Relaxed point defects in Lu6Zr21C26 (Fm-3m)

Each is one defect in a periodic cell, named by the atoms that it adds and removes. Nearby atoms may have rearranged, and its site needn't be the most stable one. Unless it was free, the lattice is the bulk crystal's, which may come from another functional.

One interstitial H atom (C26HLu6Zr21), relaxed in r2SCAN with the lattice free:
54
Lattice="7.1121 0 -7.1121 -7.1121 -7.1121 0 0 7.1121 -7.1121" pbc="T T T"
Zr 2.372 2.366 -11.865
Zr 4.745 4.739 -11.865
Lu 0.002 -0.004 -11.785
Zr 0.002 -2.369 -9.488
Zr -2.362 -0.004 -9.488
C 0.002 -0.004 -9.461
Zr 2.367 -0.004 -9.488
Zr 0.002 2.361 -9.488
C 2.372 2.365 -9.492
Zr 4.745 2.366 -9.493
Zr 2.372 4.739 -9.493
C 4.745 4.739 -9.492
Lu 0.002 -4.665 -7.123
Zr -2.362 -2.369 -7.123
Zr 2.367 -2.369 -7.123
C 0.002 -2.341 -7.123
Lu -4.659 -0.004 -7.123
C -2.335 -0.004 -7.123
Zr 0.002 -0.004 -7.123
C 2.34 -0.004 -7.123
Lu 4.664 -0.004 -7.123
C 0.002 2.334 -7.123
Zr -2.362 2.361 -7.123
Zr 2.367 2.361 -7.123
C 4.725 2.386 -7.123
Lu 0.002 4.658 -7.123
C 2.392 4.718 -7.123
Zr -2.367 -4.746 -4.753
Zr -4.74 -2.374 -4.753
C -2.367 -2.373 -4.754
Zr 0.002 -2.369 -4.758
C 2.372 -2.373 -4.754
Zr -2.362 -0.004 -4.758
C 0.002 -0.004 -4.786
Zr 2.367 -0.004 -4.758
C -2.367 2.365 -4.754
Zr 0.002 2.361 -4.758
C 2.372 2.365 -4.754
C 0.002 -4.726 -4.733
C -4.72 -0.004 -4.733
C 4.725 -0.004 -4.733
C 0.002 4.718 -4.733
Lu 0.002 -0.004 -2.462
Zr -4.74 -4.746 -2.381
C -2.367 -4.747 -2.38
C -4.74 -2.373 -2.38
Zr -2.367 -2.374 -2.381
C 0.002 -2.394 -2.401
C -2.388 -0.004 -2.401
C 2.392 -0.004 -2.401
C 0.002 2.386 -2.401
C -4.72 -4.726 -0.011
C -2.388 -2.394 -0.011
H 0.002 -0.004 -0.011
